Relaxed crystal structures

Y3CrO6 (R-3), relaxed in r2SCAN:
{"group": "R-3", "cell": {"a": 9.342, "c": 10.649}, "sites": [["Y", "18f", 0.0427, 0.2676, 0.2015], ["Cr", "3a", 0, 0, 0], ["Cr", "3b", 0, 0, 0.5], ["O", "18f", 0.0281, 0.1842, 0.8871], ["O", "18f", 0.0283, 0.2018, 0.403]]}

Y3VO6 (Ibca), relaxed in r2SCAN:
{"group": "Ibca", "cell": {"a": 10.235, "b": 10.316, "c": 10.402}, "sites": [["Y", "8c", 0.2148, 0, 0.25], ["Y", "8d", 0.25, 0.2113, 0], ["Y", "8e", 0, 0.25, 0.2855], ["V", "8a", 0, 0, 0], ["O", "16f", 0.0866, 0.1301, 0.1241], ["O", "16f", 0.1227, 0.0848, 0.8688], ["O", "16f", 0.1389, 0.1317, 0.4039]]}
